Relaxed structures from a DFT study of Ti on C's site in C (Fd-3m)

They can include metastable forms and reference structures, such as a clean host or a free molecule. Learned potentials proposed many of the starting structures, and made any amorphous part.

A periodic cell (C255Ti, charge +1, net moment 1 μB), relaxed in HSE06:
256
Lattice="-7.0907 7.0907 7.0907 7.0907 -7.0907 7.0907 7.0907 7.0907 -7.0907" pbc="T T T"
C 7.09 5.318 -5.319
C 5.317 7.091 -5.316
C 4.432 6.205 -4.431
C 7.975 6.205 -4.432
C 6.203 7.977 -4.431
C 4.431 9.749 -4.429
C 3.549 3.548 -3.546
C 10.634 3.544 -3.542
C 5.319 5.318 -3.548
C 8.86 5.32 -3.547
C 3.55 7.097 -3.545
C 7.09 7.09 -3.547
C 5.317 8.863 -3.545
C 2.668 2.665 -2.657
C 9.735 2.658 -2.655
C 4.434 4.432 -2.662
C 7.974 4.431 -2.662
C 2.671 6.219 -2.658
C 6.204 6.203 -2.663
C 4.433 7.98 -2.66
C 2.658 9.751 -2.659
C 3.547 1.773 -1.772
C 5.318 3.539 -1.78
C 8.856 3.545 -1.772
C 1.797 3.564 -1.764
C 3.552 5.323 -1.775
C 7.09 5.313 -1.78
C 1.777 7.1 -1.772
C 5.319 7.09 -1.778
C 3.545 8.865 -1.773
C 1.771 10.637 -1.772
C 10.575 1.761 -1.737
C 2.66 0.889 -0.885
C 6.2 0.885 -0.886
C 4.433 2.657 -0.887
C 7.969 2.656 -0.884
C 11.519 2.658 -0.876
C 2.673 4.442 -0.88
C 6.203 4.418 -0.901
C 9.748 4.431 -0.889
C 0.894 6.222 -0.878
C 4.434 6.202 -0.894
C 7.981 6.198 -0.898
C 2.659 7.981 -0.888
C 6.206 7.974 -0.894
C 4.43 9.749 -0.888
C 2.657 11.522 -0.886
C 9.707 0.883 -0.849
C 0.929 2.688 -0.842
C 3.544 -0.001 0
C 7.083 -0.001 0.004
C 10.621 -0.004 0.015
C 1.788 1.774 0.017
C 5.316 1.77 0
C 8.841 1.771 0.019
C 3.55 3.543 0.002
C 7.087 3.539 -0.004
C 10.632 3.548 0.003
C 0.008 3.564 0.026
C 1.776 5.324 0.004
C 5.319 5.294 -0.026
C 8.864 5.315 -0.004
C -0.001 7.1 0.006
C 3.543 7.089 -0.007
C 7.097 7.08 -0.021
C 1.77 8.865 -0.002
C 5.317 8.86 -0.007
C -0.001 10.637 0
C 3.545 10.634 0.002
C 1.771 12.409 -0.001
C 6.202 6.16 0.84
C 2.658 -0.887 0.886
C 6.2 -0.885 0.887
C 9.742 -0.89 0.895
C 13.291 -0.886 0.887
C 0.886 0.889 0.889
C 4.43 0.886 0.887
C 7.964 0.886 0.897
C 11.516 0.885 0.894
C -0.886 2.665 0.896
C 2.667 2.66 0.896
C 6.202 2.656 0.886
C 9.745 2.657 0.891
C 0.892 4.442 0.902
C 4.433 4.424 0.882
C 7.979 4.422 0.88
C -0.886 6.219 0.9
C 2.658 6.206 0.887
C 0.883 7.981 0.888
C 4.429 7.969 0.872
C 2.655 9.744 0.884
C -0.887 9.751 0.887
C 0.885 11.522 0.886
C 5.316 7.035 1.705
C 3.545 -1.774 1.774
C 7.091 -1.766 1.772
C 10.636 -1.774 1.775
C 1.772 -0.001 1.773
C 5.316 0.001 1.774
C 8.859 0.003 1.777
C -0.001 1.773 1.776
C 3.548 1.771 1.777
C 7.084 1.772 1.778
C 10.633 1.774 1.776
C -1.775 3.548 1.778
C 1.773 3.543 1.778
C 5.316 3.54 1.771
C 8.863 3.542 1.773
C -0.004 5.323 1.781
C 3.54 5.309 1.768
C 7.092 5.301 1.758
C -1.774 7.097 1.779
C 1.764 7.089 1.772
C -0.002 8.865 1.774
C 3.546 8.857 1.775
C -1.773 10.634 1.775
C 1.773 10.634 1.774
C 6.334 7.817 2.416
C 4.403 9.777 2.632
C 2.654 -2.655 2.664
C 9.754 -2.656 2.66
C 6.206 -2.643 2.659
C 4.43 -0.884 2.659
C 7.979 -0.878 2.661
C 2.658 0.886 2.659
C 6.201 0.888 2.661
C 9.748 0.889 2.661
C 0.884 2.657 2.661
C 4.432 2.657 2.661
C 7.975 2.658 2.66
C -0.89 4.432 2.663
C 2.653 4.424 2.661
C 6.204 4.424 2.654
C 9.754 4.425 2.658
C -2.66 6.205 2.66
C 0.878 6.202 2.663
C 4.423 6.187 2.651
C -0.889 7.98 2.662
C 2.644 7.969 2.658
C -2.658 9.749 2.659
C 0.883 9.749 2.659
C -0.887 11.522 2.658
C 7.134 -3.483 3.547
C 5.319 -1.764 3.548
C 8.885 -1.748 3.544
C 3.545 0.001 3.545
C 7.091 0.006 3.547
C 1.771 1.77 3.545
C 5.318 1.772 3.546
C 8.863 1.775 3.547
C -3.545 3.543 3.546
C -0.009 3.539 3.547
C 3.542 3.54 3.545
C 7.089 3.543 3.545
C -1.776 5.318 3.548
C 1.746 5.294 3.547
C 5.308 5.306 3.537
C 8.873 5.307 3.542
C 3.476 7.035 3.545
C -3.545 7.091 3.545
C -0.006 7.09 3.548
C 7.116 7.055 3.504
C -1.774 8.863 3.545
C 1.764 8.86 3.546
C -0.002 10.635 3.543
C 4.431 -2.643 4.435
C 8.026 -2.605 4.446
C 2.658 -0.885 4.429
C 6.207 -0.875 4.435
C 0.886 0.885 4.429
C 4.433 0.888 4.43
C 7.977 0.891 4.433
C -0.891 2.656 4.431
C 2.657 2.656 4.43
C 6.203 2.659 4.432
C -2.662 4.431 4.432
C 0.871 4.418 4.432
C 4.425 4.424 4.433
C 7.976 4.43 4.429
C -0.891 6.203 4.433
C 2.611 6.16 4.431
C 6.189 6.191 4.418
C -2.659 7.977 4.432
C 0.877 7.974 4.434
C -0.889 9.747 4.429
C 4.188 7.817 4.562
C 6.433 -4.123 4.662
C 3.544 -1.766 5.32
C 7.102 -1.744 5.331
C 1.775 -0.001 5.311
C 5.319 0.006 5.32
C -0.001 1.77 5.314
C 3.549 1.772 5.313
C 7.09 1.776 5.319
C -1.776 3.544 5.318
C 1.767 3.539 5.316
C 5.316 3.543 5.318
C -3.548 5.318 5.319
C -0.009 5.313 5.319
C 3.529 5.301 5.321
C 7.087 5.318 5.316
C -1.776 7.09 5.318
C 1.75 7.08 5.325
C 5.275 7.055 5.344
C -0.006 8.861 5.319
C 7.137 -5.274 5.366
C 5.318 -3.483 5.363
C 6.191 -6.188 6.217
C 4.433 -0.878 6.207
C 2.668 0.886 6.192
C 6.204 0.891 6.206
C 0.887 2.656 6.198
C 4.431 2.658 6.204
C 7.975 2.66 6.204
C -0.891 4.431 6.203
C 2.651 4.422 6.208
C 6.2 4.43 6.205
C -2.661 6.205 6.203
C 0.873 6.198 6.209
C 4.413 6.177 6.232
C 7.972 6.207 6.201
C 6.218 -2.605 6.255
C 7.089 -7.089 7.089
C 5.311 -5.311 7.102
C 5.315 -1.748 7.114
C 3.548 0.003 7.088
C 1.79 1.771 7.069
C 5.318 1.775 7.091
C -0.001 3.545 7.085
C 3.544 3.542 7.092
C -1.775 5.32 7.089
C 1.767 5.315 7.093
C 5.313 5.307 7.101
C 0.923 0.883 7.936
C 4.431 -2.656 7.983
C 2.666 -0.89 7.971
C 4.433 0.889 7.977
C -0.884 2.658 7.963
C 2.662 2.657 7.973
C -2.656 4.436 7.973
C 0.882 4.431 7.977
C 4.43 4.425 7.983
C 0.034 1.761 8.804
C 3.546 -1.774 8.865
C 1.786 -0.004 8.85
C 3.548 1.774 8.862
C -1.771 3.544 8.863
C 1.775 3.548 8.86
C 0.913 -0.914 9.733
C 2.665 0.885 9.745
C 0.896 2.658 9.748
C 1.782 1.78 10.631
Ti -1.487 1.555 10.923
C 2.658 -0.886 11.52
C 0.898 0.903 11.51
C 1.77 0.002 12.408

A periodic cell (C255Ti), relaxed in HSE06:
256
Lattice="-7.0907 7.0907 7.0907 7.0907 -7.0907 7.0907 7.0907 7.0907 -7.0907" pbc="T T T"
C 6.203 6.199 -6.198
C 7.087 5.319 -5.317
C 5.319 7.088 -5.314
C 6.203 4.43 -4.43
C 4.434 6.204 -4.429
C 3.55 3.546 -3.543
C 7.089 3.544 -3.546
C 5.32 5.318 -3.543
C 3.553 7.097 -3.545
C 2.667 2.662 -2.656
C 6.204 2.659 -2.659
C 4.435 4.433 -2.658
C 7.976 4.432 -2.662
C 2.674 6.218 -2.66
C 6.205 6.205 -2.658
C 4.434 7.98 -2.66
C 3.55 1.775 -1.772
C 7.089 1.772 -1.773
C 5.32 3.546 -1.772
C 8.866 3.541 -1.776
C 1.796 3.555 -1.762
C 3.553 5.323 -1.772
C 7.091 5.317 -1.772
C 1.777 7.097 -1.776
C 5.319 7.092 -1.773
C 3.544 8.866 -1.778
C 2.666 0.889 -0.883
C 6.203 0.888 -0.888
C 9.719 0.868 -0.856
C 4.435 2.66 -0.885
C 7.976 2.656 -0.886
C 2.672 4.437 -0.881
C 6.205 4.431 -0.887
C 0.893 6.214 -0.883
C 4.434 6.205 -0.888
C 2.655 7.98 -0.894
C 0.935 2.658 -0.841
C 0.002 -0.003 0.005
C 3.548 0.006 -0.005
C 7.087 0.001 0.001
C 10.632 -0.017 0.018
C 1.799 1.775 0.024
C 5.32 1.774 0
C 8.85 1.767 0.013
C 0.016 3.549 0.018
C 3.553 3.546 0.005
C 7.091 3.546 0
C 1.778 5.321 0.003
C 5.319 5.317 -0.001
C -0.001 7.094 0.001
C 3.544 7.091 -0.006
C 1.748 8.866 -0.027
C 2.614 9.749 0.837
C 2.655 -0.877 0.879
C 6.203 -0.881 0.881
C 9.746 -0.894 0.896
C 0.891 0.887 0.892
C 4.434 0.889 0.886
C 7.97 0.886 0.893
C 11.522 0.88 0.893
C -0.881 2.659 0.893
C 2.674 2.658 0.9
C 6.205 2.659 0.887
C 9.749 2.656 0.887
C 0.893 4.435 0.896
C 4.434 4.43 0.887
C 7.977 4.433 0.886
C -0.887 6.211 0.893
C 2.661 6.204 0.887
C 6.196 6.203 0.885
C 0.88 7.978 0.881
C 4.423 7.979 0.874
C 0.876 11.526 0.879
C 3.495 8.875 1.703
C 3.541 -1.755 1.756
C 7.093 -1.768 1.77
C 10.639 -1.778 1.779
C 1.771 0.003 1.774
C 5.319 0.004 1.77
C 8.862 0.001 1.776
C 0.002 1.771 1.777
C 3.553 1.773 1.779
C 7.088 1.773 1.775
C 10.636 1.772 1.774
C -1.773 3.544 1.774
C 1.777 3.542 1.779
C 5.319 3.545 1.774
C 8.863 3.546 1.772
C -0.001 5.319 1.776
C 3.544 5.312 1.773
C 7.088 5.321 1.775
C -1.774 7.093 1.775
C 1.768 7.088 1.77
C 5.313 7.096 1.778
C -0.004 8.862 1.77
C -1.774 10.628 1.779
C 1.754 10.64 1.756
C 2.628 -2.629 2.641
C 9.757 -2.656 2.662
C 6.208 -2.65 2.655
C 0.879 -0.879 2.659
C 4.431 -0.88 2.653
C 7.982 -0.881 2.66
C -0.887 0.887 2.661
C 2.66 0.887 2.661
C 6.203 0.888 2.66
C 9.751 0.888 2.66
C -2.659 2.659 2.659
C 0.886 2.656 2.662
C 4.434 2.657 2.662
C 7.976 2.659 2.658
C -0.888 4.43 2.66
C 2.655 4.424 2.662
C 6.203 4.431 2.66
C 0.88 6.199 2.66
C 4.423 6.192 2.661
C -0.889 7.978 2.66
C 2.649 7.973 2.655
C -2.658 9.746 2.662
C 0.879 9.75 2.653
C 1.759 -1.76 3.54
C 5.326 -1.764 3.537
C 8.89 -1.749 3.548
C -0.003 0.002 3.546
C 3.546 0.001 3.545
C 7.093 0.004 3.544
C -1.774 1.773 3.545
C 1.772 1.77 3.547
C 5.317 1.772 3.546
C 8.863 1.774 3.543
C -0.007 3.537 3.546
C 3.544 3.54 3.548
C 7.089 3.545 3.544
C -1.775 5.318 3.543
C 1.748 5.291 3.548
C 5.315 5.312 3.548
C -0.004 7.088 3.544
C -1.773 8.864 3.546
C 1.763 8.855 3.537
C 7.16 -3.495 3.557
C 3.495 7.021 3.557
C 4.447 -2.65 4.416
C 8.026 -2.614 4.431
C 2.659 -0.886 4.429
C 6.21 -0.88 4.432
C 0.886 0.885 4.432
C 4.431 0.886 4.432
C 7.977 0.889 4.429
C -0.89 2.656 4.43
C 2.658 2.655 4.433
C 6.201 2.657 4.429
C 9.748 2.66 4.428
C -2.661 4.433 4.428
C 0.872 4.416 4.431
C 4.428 4.423 4.435
C 7.976 4.43 4.429
C -0.89 6.204 4.429
C 2.614 6.155 4.431
C 6.202 6.192 4.44
C -2.658 7.98 4.429
C 0.879 7.971 4.432
C 2.649 9.734 4.416
C 6.464 -4.275 4.589
C 4.274 7.717 4.589
C 3.549 -1.776 5.314
C 7.107 -1.755 5.322
C 1.773 -0.001 5.319
C 5.318 0.001 5.317
C -0.002 1.771 5.318
C 3.545 1.77 5.318
C 7.084 1.773 5.31
C -1.775 3.546 5.313
C 1.767 3.537 5.319
C 5.315 3.54 5.319
C 8.858 3.546 5.31
C -3.547 5.323 5.31
C -0.007 5.313 5.315
C 3.535 5.294 5.328
C 7.09 5.312 5.319
C -5.312 7.091 5.319
C -1.774 7.097 5.31
C 1.754 7.074 5.322
C 7.16 -5.307 5.368
C 5.371 -3.508 5.356
C 5.306 7.021 5.368
C 3.507 8.81 5.356
C 6.208 -6.208 6.214
C 4.447 -4.448 6.214
C 2.663 -2.664 6.2
C 6.222 -2.629 6.235
C 0.886 -0.887 6.206
C 4.434 -0.886 6.204
C -0.887 0.887 6.203
C 2.659 0.885 6.204
C 6.202 0.887 6.203
C -2.663 2.662 6.196
C 0.885 2.656 6.203
C 4.43 2.655 6.205
C 7.963 2.658 6.189
C -4.438 4.437 6.191
C -0.89 4.435 6.197
C 2.653 4.418 6.21
C 6.201 4.424 6.208
C -2.659 6.218 6.189
C 0.876 6.197 6.208
C 4.432 6.155 6.25
C 5.326 -5.326 7.1
C 3.549 -3.549 7.087
C 1.773 -1.774 7.09
C 5.323 -1.76 7.104
C -0.003 0.002 7.094
C 3.544 -0.001 7.09
C -1.776 1.775 7.085
C 1.773 1.771 7.09
C 5.316 1.77 7.091
C -0.001 3.546 7.085
C 3.544 3.537 7.096
C 7.084 3.542 7.086
C -3.556 3.555 7.067
C -5.321 5.321 7.085
C -1.775 5.342 7.064
C 1.769 5.312 7.094
C 5.315 5.291 7.115
C -2.659 4.477 7.928
C 4.434 -2.659 7.977
C 2.657 -0.887 7.977
C 0.887 0.894 7.976
C 4.431 0.885 7.977
C -0.889 2.667 7.965
C 2.66 2.656 7.978
C 6.201 2.656 7.977
C 0.886 4.429 7.977
C 4.432 4.416 7.991
C -1.784 3.595 8.794
C 3.544 -1.773 8.862
C 1.769 0.002 8.866
C -0.006 1.778 8.869
C 3.545 1.771 8.865
C 1.778 3.546 8.864
C -2.817 2.816 9.49
C 2.659 -2.66 9.749
C 4.431 -0.886 9.749
C -0.866 0.866 9.729
C 0.887 -0.888 9.757
C 2.66 0.887 9.75
C 0.899 2.667 9.752
C 3.545 -3.545 10.633
C 1.773 -1.774 10.634
C -0.006 0.005 10.641
C 3.545 0.001 10.634
C 1.778 1.775 10.639
C -3.584 3.583 10.583
Ti -2.057 2.056 10.92
C 2.66 -0.886 11.519
C 0.899 0.888 11.53
C 0.886 -0.886 13.293

A periodic cell (C255Ti, charge -1, net moment 1 μB), relaxed in HSE06:
256
Lattice="-7.0907 7.0907 7.0907 7.0907 -7.0907 7.0907 7.0907 7.0907 -7.0907" pbc="T T T"
C 6.201 6.201 -6.201
C 7.085 5.322 -5.317
C 5.316 7.091 -5.317
C 6.202 4.431 -4.43
C 4.432 6.205 -4.43
C 3.546 3.545 -3.544
C 7.089 3.545 -3.546
C 5.317 5.318 -3.545
C 3.551 7.097 -3.544
C 2.661 2.661 -2.657
C 4.432 4.431 -2.66
C 7.973 4.435 -2.662
C 2.671 6.217 -2.659
C 6.203 6.205 -2.66
C 4.434 7.979 -2.659
C 2.66 9.748 -2.66
C 3.546 1.774 -1.773
C 5.319 3.539 -1.779
C 8.863 3.544 -1.775
C 1.785 3.554 -1.766
C 3.55 5.322 -1.773
C 7.09 5.315 -1.777
C 1.777 7.097 -1.772
C 5.318 7.091 -1.774
C 3.546 8.865 -1.773
C 10.605 1.75 -1.742
C 2.66 0.889 -0.886
C 6.203 0.888 -0.888
C 9.719 0.887 -0.856
C 13.289 0.887 -0.883
C 0.916 2.658 -0.855
C 4.432 2.658 -0.888
C 7.975 2.656 -0.886
C 2.666 4.436 -0.882
C 6.203 4.419 -0.898
C 0.891 6.214 -0.881
C 4.434 6.201 -0.889
C 2.658 7.98 -0.888
C 3.544 0.006 -0.005
C 7.086 0.001 0.002
C 10.63 -0.009 0.013
C 14.178 0.001 0
C 1.788 1.777 0.016
C 5.317 1.773 -0.001
C 8.847 1.769 0.016
C 3.549 3.544 0.002
C 7.091 3.539 -0.005
C 0.005 3.554 0.013
C 1.776 5.322 0.004
C 5.321 5.295 -0.021
C 0 7.097 0.005
C 3.548 7.092 0.001
C 7.096 7.082 -0.013
C 1.756 8.867 -0.016
C 6.203 6.163 0.85
C 2.653 -0.876 0.882
C 6.202 -0.88 0.883
C 9.746 -0.89 0.894
C 0.886 0.889 0.889
C 4.431 0.889 0.886
C 7.968 0.887 0.895
C 11.52 0.884 0.89
C -0.885 2.661 0.89
C 2.667 2.658 0.895
C 6.204 2.657 0.886
C 9.749 2.656 0.889
C 0.889 4.436 0.894
C 4.433 4.425 0.883
C 7.981 4.422 0.882
C -0.887 6.217 0.899
C 2.662 6.206 0.89
C 0.884 7.98 0.887
C 4.437 7.978 0.884
C -0.888 9.748 0.888
C 2.628 9.749 0.856
C 0.878 11.526 0.883
C 5.342 7.041 1.732
C 3.514 8.886 1.742
C 3.536 -1.754 1.765
C 7.089 -1.767 1.774
C 10.636 -1.776 1.778
C 1.767 0.006 1.772
C 5.316 0.004 1.772
C 8.861 0.001 1.777
C -0.002 1.774 1.774
C 3.549 1.774 1.777
C 7.086 1.772 1.777
C 10.637 1.772 1.774
C -1.772 3.545 1.774
C 1.774 3.544 1.777
C 5.319 3.541 1.772
C 8.868 3.539 1.772
C -0.001 5.322 1.778
C 3.546 5.312 1.774
C 7.098 5.299 1.765
C -1.772 7.097 1.779
C 1.772 7.092 1.776
C -0.001 8.865 1.774
C -1.775 10.63 1.779
C 1.759 10.645 1.767
C 6.378 7.788 2.485
C 9.753 -2.656 2.662
C 2.621 -2.617 2.66
C 6.203 -2.644 2.661
C 0.873 -0.874 2.66
C 4.429 -0.878 2.657
C 7.98 -0.88 2.661
C -0.89 0.889 2.66
C 2.657 0.889 2.659
C 6.202 0.888 2.661
C 9.751 0.888 2.66
C -2.657 2.657 2.66
C 0.884 2.658 2.66
C 4.433 2.657 2.661
C 7.977 2.657 2.659
C -0.888 4.431 2.661
C 2.655 4.425 2.661
C 6.206 4.423 2.657
C -2.658 6.205 2.66
C 0.882 6.201 2.662
C 4.432 6.189 2.661
C 8.014 6.162 2.66
C -0.888 7.979 2.662
C 2.655 7.978 2.665
C -2.659 9.747 2.662
C 0.883 9.752 2.658
C 3.504 -3.496 3.521
C 5.317 -1.762 3.546
C 1.751 -1.75 3.542
C 8.884 -1.75 3.55
C -0.007 0.006 3.544
C 3.544 0.004 3.545
C 7.091 0.004 3.547
C -1.773 1.773 3.546
C 1.771 1.773 3.546
C 5.317 1.773 3.546
C 8.864 1.773 3.546
C -3.54 3.539 3.544
C -0.007 3.539 3.547
C 3.544 3.541 3.547
C 7.091 3.541 3.545
C -1.773 5.318 3.546
C 1.751 5.295 3.55
C 5.317 5.308 3.546
C 8.884 5.295 3.542
C 7.131 7.041 3.521
C -3.545 7.091 3.545
C -0.002 7.091 3.547
C -1.773 8.863 3.546
C 1.771 8.863 3.546
C 7.131 -3.496 3.57
C 3.504 7.041 3.57
C 4.432 -2.644 4.431
C 8.014 -2.617 4.431
C 2.655 -0.88 4.43
C 6.206 -0.878 4.435
C 0.884 0.888 4.431
C 4.433 0.888 4.431
C 7.977 0.889 4.432
C -0.89 2.657 4.431
C 2.657 2.657 4.432
C 6.202 2.657 4.431
C -2.659 4.431 4.431
C 0.873 4.419 4.432
C 4.429 4.423 4.435
C 7.98 4.425 4.43
C -4.429 6.201 4.429
C -0.888 6.205 4.431
C 2.621 6.163 4.431
C 6.203 6.189 4.431
C -2.659 7.979 4.429
C 0.883 7.975 4.434
C -0.888 9.747 4.429
C 2.655 9.749 4.426
C 6.378 -4.243 4.606
C 4.257 7.788 4.606
C 7.121 -5.296 5.349
C 3.546 -1.767 5.317
C 7.098 -1.754 5.327
C 1.774 0.001 5.315
C 5.319 0.004 5.319
C -0.002 1.772 5.318
C 3.549 1.772 5.314
C 7.086 1.774 5.314
C -1.774 3.545 5.317
C 1.767 3.539 5.319
C 5.316 3.541 5.319
C 8.861 3.544 5.315
C -3.546 5.322 5.314
C -0.005 5.314 5.318
C 3.536 5.299 5.327
C 7.089 5.312 5.317
C -1.775 7.097 5.312
C 1.759 7.082 5.324
C -0.001 8.862 5.317
C 5.342 -3.496 5.359
C 5.293 7.041 5.359
C 4.437 -4.432 6.208
C 2.662 -2.661 6.201
C 6.203 -2.617 6.242
C 0.889 -0.89 6.197
C 4.433 -0.88 6.208
C -0.885 0.884 6.202
C 2.667 0.887 6.196
C 6.204 0.889 6.206
C -2.661 2.661 6.202
C 0.886 2.656 6.203
C 4.431 2.657 6.206
C 7.968 2.658 6.196
C -4.436 4.436 6.197
C -0.89 4.435 6.201
C 2.653 4.422 6.21
C 6.202 4.425 6.208
C -2.659 6.217 6.192
C 0.878 6.2 6.208
C 4.432 6.163 6.242
C 7.973 6.206 6.201
C 5.317 -5.318 7.092
C 3.548 -3.546 7.091
C 1.776 -1.777 7.087
C 5.321 -1.75 7.112
C 3.549 0.001 7.089
C -1.773 1.773 7.09
C 1.788 1.769 7.075
C 5.317 1.773 7.092
C -0.004 3.544 7.091
C 3.544 3.539 7.096
C 7.086 3.544 7.089
C -3.552 3.554 7.078
C -5.322 5.322 7.087
C -1.777 5.341 7.07
C 1.768 5.314 7.095
C 5.313 5.295 7.112
C 0.916 0.887 7.947
C -2.658 4.473 7.94
C 4.434 -2.656 7.981
C 2.666 -0.89 7.974
C 4.432 0.888 7.979
C -0.893 2.658 7.974
C 2.66 2.656 7.977
C 0.882 4.43 7.981
C 4.432 4.419 7.99
C 0.03 1.75 8.833
C -1.798 3.595 8.823
C 3.55 -1.776 8.864
C 1.785 -0.009 8.858
C 3.546 1.772 8.865
C 1.772 3.544 8.867
C -2.834 2.848 9.576
C 2.661 0.884 9.749
C 2.671 -2.672 9.75
C 0.889 2.659 9.756
Ti -1.773 1.773 10.637
C 1.774 1.773 10.636
C 0.889 0.887 11.517
C 1.772 0.001 12.406
